Relaxed structures from a DFT study of the aqueous cleavage of the B-O bond of B(OH)2-OB(OH)2 (a cluster model of B2O3) by HF2⁻; 3 further explicit waters

They can include metastable forms and fragments. Learned potentials proposed many of the starting structures.

The reactants' complex (2 B, 2 F, 11 H and 8 O atoms, charge -1, singlet), relaxed in B3LYP-D4 in a continuum of water:
23
pbc="F F F"
O -1.012 1.695 -1.444
B 0.316 1.475 -1.283
O 1.25 2.32 -1.841
O 0.767 0.396 -0.55
B 2.054 -0.032 -0.276
O 3.169 0.603 -0.763
O 2.247 -1.127 0.509
F -0.003 -2.212 1.396
F -1.359 -0.557 2.214
O 0.055 1.788 2.456
O -2.535 -0.164 -0.28
O -1.197 -2.489 -1.024
H -1.588 1.008 -1
H 0.866 3.051 -2.348
H 2.934 1.379 -1.301
H 1.407 -1.532 0.836
H -0.701 -1.361 1.839
H 0.652 1.808 1.694
H -0.441 0.949 2.353
H -2.168 -1.004 -0.645
H -2.249 -0.19 0.657
H -1.728 -3.299 -1.046
H -0.737 -2.508 -0.154

The products' complex (2 B, 2 F, 11 H and 8 O atoms, charge -1, singlet), relaxed in B3LYP-D4 in a continuum of water:
23
pbc="F F F"
O 1.931 0.431 -3.461
B 1.158 0.793 -2.376
O -0.072 0.199 -2.226
O 1.702 1.72 -1.537
B -0.137 -0.846 2.51
O 1.029 -0.22 1.921
O -1.108 -1.207 1.471
F 0.215 -2.022 3.256
F -0.702 0.083 3.436
O 0.131 -2.334 -0.776
O -1.778 0.811 -0.204
O 0.415 2.189 0.772
H 1.491 -0.212 -4.035
H -0.649 0.515 -1.486
H 0.126 -1.566 -1.378
H -1.838 -1.736 1.826
H 1.189 1.914 -0.706
H 1.399 -0.761 1.208
H -0.316 -1.995 0.031
H -2.725 0.849 -0.405
H -1.651 0.056 0.429
H 0.685 1.364 1.25
H -0.495 1.973 0.481

An intermediate (2 B, 2 F, 11 H and 8 O atoms, charge -1, singlet), relaxed in B3LYP-D4 in a continuum of water:
23
pbc="F F F"
O -0.701 -1.976 -0.412
B -0.631 -1.224 0.743
O -1.771 -1.23 1.523
O 0.491 -0.529 1.06
B 0.578 0.612 1.973
O -0.033 1.77 1.321
O 1.938 0.906 2.357
F -0.21 0.288 3.18
F 1.675 0.894 -2.242
O 1.504 -1.781 -1.971
O -0.306 1.764 -1.3
O -2.166 -0.096 -1.957
H 0.131 -1.926 -0.952
H -1.62 -0.709 2.332
H 0.167 2.6 1.777
H 2.348 0.15 2.799
H 0.763 1.298 -1.8
H 2.296 -2.086 -1.502
H 1.631 -0.809 -2.08
H -0.212 1.783 -0.299
H -1.038 1.123 -1.509
H -1.796 -0.869 -1.478
H -3.04 0.047 -1.563
